Relaxed surfaces of NiSi5 (P-3m1)

Miller indices refer to the conventional cell with roughly a = 3.8 Å, c = 16.4 Å. A slab's termination, or an adsorbate's site, needn't be the most stable one. Unless it was free, the lattice is the bulk crystal's, which may come from another functional.

A (0001) slab (2 Ni and 10 Si atoms), relaxed in r2SCAN:
12
Lattice="3.8401 0 0 -1.9201 3.3256 0 0 0 28.3002" pbc="T T F"
Si 1.92 1.109 6.935
Ni 0 2.217 7.421
Si 0 0 8.249
Si 0 0 10.612
Si 0 2.217 11.395
Si 0 2.217 13.758
Si 1.92 1.109 14.542
Si 1.92 1.109 16.905
Si 0 0 17.688
Si 0 0 20.051
Ni 1.92 1.109 20.88
Si 0 2.217 21.365

A (10-12) slab (16 Ni and 80 Si atoms), relaxed in r2SCAN with the first 38 atoms held:
96
Lattice="7.6802 0 0 0 17.5028 0 0 0 25.6345" pbc="T T F"
Si 0 8.235 10.741
Si 3.84 8.235 10.741
Ni 1.92 11.597 10.924
Ni 5.76 11.597 10.924
Ni 0 14.562 10.944
Ni 3.84 14.562 10.944
Si 1.92 0.422 11.127
Si 5.76 0.422 11.127
Si 0 4.482 11.597
Si 3.84 4.482 11.597
Si 0 10.413 11.636
Si 3.84 10.413 11.636
Si 1.92 13.734 11.802
Si 5.76 13.734 11.802
Si 0 0.73 12.452
Si 3.84 0.73 12.452
Si 0 6.662 12.492
Si 3.84 6.662 12.492
Si 1.92 11.162 13.142
Si 5.76 11.162 13.142
Si 0 2.91 13.348
Si 3.84 2.91 13.348
Si 0 14.483 13.308
Si 3.84 14.483 13.308
Si 1.92 6.971 13.817
Si 5.76 6.971 13.817
Ni 0 10.333 14
Ni 3.84 10.333 14
Ni 1.92 13.298 14.02
Ni 5.76 13.298 14.02
Si 0 16.661 14.203
Si 3.84 16.661 14.203
Si 1.92 3.218 14.673
Si 5.76 3.218 14.673
Si 1.92 9.149 14.712
Si 5.76 9.149 14.712
Si 0 12.47 14.878
Si 3.84 12.47 14.878
Si 1.895 13.965 7.13
Si 5.783 13.964 7.13
Si 3.838 4.53 7.158
Si 0 17.252 7.349
Si 3.84 17.318 7.416
Si 7.677 4.525 7.87
Ni 7.679 12.971 7.912
Ni 3.839 13.097 7.919
Ni 1.915 16.153 7.879
Ni 5.765 16.152 7.88
Si 3.84 2.135 8.067
Si 7.679 2.078 8.107
Si 2.703 9.681 8.178
Si 4.973 9.681 8.166
Si 2.033 5.535 8.421
Si 5.642 5.54 8.417
Si 1.943 11.857 8.502
Si 5.734 11.855 8.5
Si 0 15.101 8.699
Si 3.84 15.175 8.734
Si 1.934 2.028 9.438
Si 5.745 2.031 9.44
Si 1.936 7.796 9.373
Si 5.743 7.803 9.368
Si 7.678 12.429 10.075
Si 3.842 12.487 10.088
Si 1.912 15.784 10.221
Si 5.768 15.784 10.223
Si 1.913 4.165 10.341
Si 5.768 4.169 10.338
Si 1.92 5.392 15.548
Si 1.921 16.914 15.456
Si 5.751 16.989 15.484
Si 5.755 5.359 15.622
Si 0 9.985 16.246
Si 1.911 1.575 16.317
Si 3.847 9.991 16.252
Si 5.789 1.638 16.397
Si 1.923 13.301 16.46
Si 5.762 13.303 16.455
Si 0.03 5.581 16.947
Si 3.796 5.538 16.966
Ni 1.926 9.002 17.072
Ni 5.764 8.973 17.072
Ni 0 12.097 17.084
Ni 3.845 12.106 17.086
Si 1.833 15.568 17.399
Si 5.855 15.588 17.373
Si 0.023 7.898 17.589
Si 3.829 7.878 17.558
Si 3.824 1.571 17.674
Si 0.024 1.429 17.753
Si 1.925 11.173 17.819
Si 5.761 11.161 17.814
Si 3.839 16.624 17.994
Si 0.87 3.608 18.061
Si 3.131 3.752 18.474
Si 0.009 16.551 18.626

A (10-11) slab (16 Ni and 80 Si atoms), relaxed in r2SCAN:
96
Lattice="7.6802 0 0 1.9201 16.5278 0 0 0 26.125" pbc="T T F"
Si 3.835 2.109 6.898
Si 7.684 2.086 6.877
Si 1.238 8.646 7.13
Si 5.8 11.159 7.416
Si 3.823 15.4 7.623
Si 7.674 15.419 7.625
Ni 1.919 1.155 7.671
Ni 5.76 1.176 7.672
Si 7.728 4.143 7.791
Si 3.865 4.162 7.825
Si 6.67 9.07 7.754
Si 1.855 10.605 8.114
Si 1.945 5.139 8.642
Si 5.811 5.128 8.609
Ni 1.908 14.708 8.594
Ni 5.746 14.718 8.586
Si 3.842 0.433 8.689
Si 7.676 0.428 8.693
Si 3.927 11.387 8.883
Si 7.595 11.53 8.935
Si 1.874 7.444 9.087
Si 5.804 7.411 9.162
Si 3.824 13.691 9.459
Si 7.67 13.783 9.516
Si 1.923 1.54 10
Si 5.763 1.549 9.998
Si 3.823 7.923 10.34
Si 7.717 7.88 10.488
Si 1.918 3.821 10.625
Si 5.761 3.836 10.619
Si 1.93 14.745 10.83
Si 5.75 14.739 10.824
Ni 3.84 0.539 10.943
Ni 7.688 0.547 10.949
Si 3.864 10.197 10.919
Si 7.713 10.204 10.925
Ni 3.841 14.086 11.844
Si 3.835 4.349 11.884
Si 7.681 4.349 11.894
Ni 7.682 14.127 11.87
Si 7.684 16.434 11.946
Si 3.844 16.406 11.956
Si 1.945 10.729 12.177
Si 5.784 10.73 12.173
Si 3.82 6.657 12.351
Si 7.706 6.632 12.463
Si 1.924 13.014 12.738
Si 5.765 13.013 12.733
Si 3.845 0.823 13.32
Si 7.685 0.824 13.325
Si 5.744 7.206 13.595
Si 1.95 7.18 13.707
Si 3.825 3.108 13.881
Si 7.666 3.107 13.885
Si 7.687 13.931 14.112
Si 3.846 13.959 14.102
Si 1.935 9.488 14.175
Si 5.769 9.488 14.164
Ni 7.688 16.238 14.188
Ni 3.849 16.279 14.214
Si 1.906 3.64 15.139
Si 5.737 3.633 15.133
Ni 1.93 13.298 15.115
Ni 5.762 13.29 15.109
Si 1.94 15.626 15.234
Si 5.76 15.62 15.228
Si 3.852 10.016 15.433
Si 7.689 10.001 15.439
Si 5.733 5.957 15.57
Si 1.947 5.914 15.718
Si 3.847 12.298 16.058
Si 7.687 12.288 16.06
Si 5.78 0.054 16.542
Si 1.946 0.146 16.599
Si 7.646 6.426 16.896
Si 3.896 6.393 16.971
Si 5.855 2.308 17.123
Si 1.843 2.45 17.175
Si 3.825 8.698 17.416
Si 7.639 8.709 17.449
Si 1.928 13.404 17.369
Si 5.774 13.409 17.365
Ni 1.944 15.647 17.472
Ni 5.782 15.657 17.464
Si 3.915 3.232 17.944
Si 1.904 9.675 18.233
Si 6.78 4.768 18.304
Si 5.722 9.694 18.267
Ni 3.851 12.682 18.387
Ni 7.69 12.661 18.386
Si 7.696 14.946 18.433
Si 3.867 14.965 18.435
Si 7.65 2.678 18.642
Si 4.532 5.191 18.928
Si 1.935 11.728 19.16
Si 5.766 11.751 19.181

A (11-25) slab (14 Ni and 70 Si atoms), relaxed in r2SCAN with the first 36 atoms held:
84
Lattice="6.6513 0 0 3.3256 18.8221 0 0 0 24.5871" pbc="T T F"
Si 3.326 13.012 10.346
Si 4.434 16.688 10.293
Si 5.543 5.644 10.441
Si 4.434 9.329 10.394
Si 6.651 1.959 10.488
Ni 8.868 17.067 10.518
Si 7.76 6.322 10.843
Si 6.651 10.008 10.796
Ni 7.76 13.722 10.767
Si 2.217 2.638 10.89
Si 6.651 17.777 10.938
Si 5.543 14.101 10.991
Si 7.76 15.709 11.945
Si 7.76 8.35 12.045
Si 6.651 12.033 11.997
Si 3.326 0.98 12.139
Si 2.217 4.665 12.092
Ni 5.543 16.087 12.169
Si 3.326 9.029 12.448
Ni 4.434 12.743 12.418
Si 5.543 1.658 12.542
Si 4.434 5.343 12.495
Si 8.868 13.121 12.643
Si 3.326 16.797 12.59
Si 3.326 11.054 13.649
Si 4.434 14.73 13.596
Si 5.543 3.686 13.744
Si 4.434 7.37 13.697
Si 0 0 13.791
Ni 8.868 15.108 13.821
Si 1.109 4.364 14.146
Si 6.651 8.049 14.099
Ni 7.76 11.764 14.07
Si 2.217 0.679 14.193
Si 6.651 15.818 14.241
Si 5.543 12.142 14.294
Si 3.342 14.723 7.029
Si 4.548 18.491 7.022
Si 5.711 6.936 7.138
Ni 5.565 0.022 7.273
Si 6.621 12.123 7.276
Si 2.333 4.655 7.385
Ni 7.713 15.471 7.417
Si 5.434 16.101 7.477
Si 3.353 0.731 7.63
Si 6.752 4.881 7.765
Si 4.37 12.627 7.751
Si 7.453 8.137 7.978
Si 7.622 10.407 8.644
Si 7.754 17.465 8.568
Si 3.232 2.895 8.743
Si 6.659 13.93 8.722
Si 2.316 6.577 8.782
Ni 5.575 17.984 8.975
Si 3.248 11.005 9.11
Ni 4.471 14.645 9.116
Si 5.461 3.582 9.217
Si 4.509 7.304 9.161
Si 3.344 18.739 9.246
Si 8.893 15.124 9.324
Si 6.633 10.092 15.341
Si 7.736 13.706 15.263
Si 2.142 2.704 15.426
Si 1.19 6.426 15.37
Ni 5.506 14.185 15.471
Si 6.729 17.825 15.477
Ni 4.402 10.846 15.612
Si 4.336 3.431 15.805
Si 3.419 7.114 15.844
Si 3.318 14.9 15.865
Si 9.006 18.423 15.943
Si 2.223 11.365 16.019
Si 5.849 1.871 16.609
Si 6.551 5.127 16.822
Si 5.607 16.204 16.836
Si 3.298 9.277 16.957
Si 4.543 12.729 17.11
Si 4.318 5.353 17.202
Ni 8.915 13.359 17.17
Ni 7.738 9.986 17.314
Si 3.356 16.707 17.311
Si 0.941 3.072 17.449
Si 5.429 10.34 17.565
Si 6.635 14.108 17.558
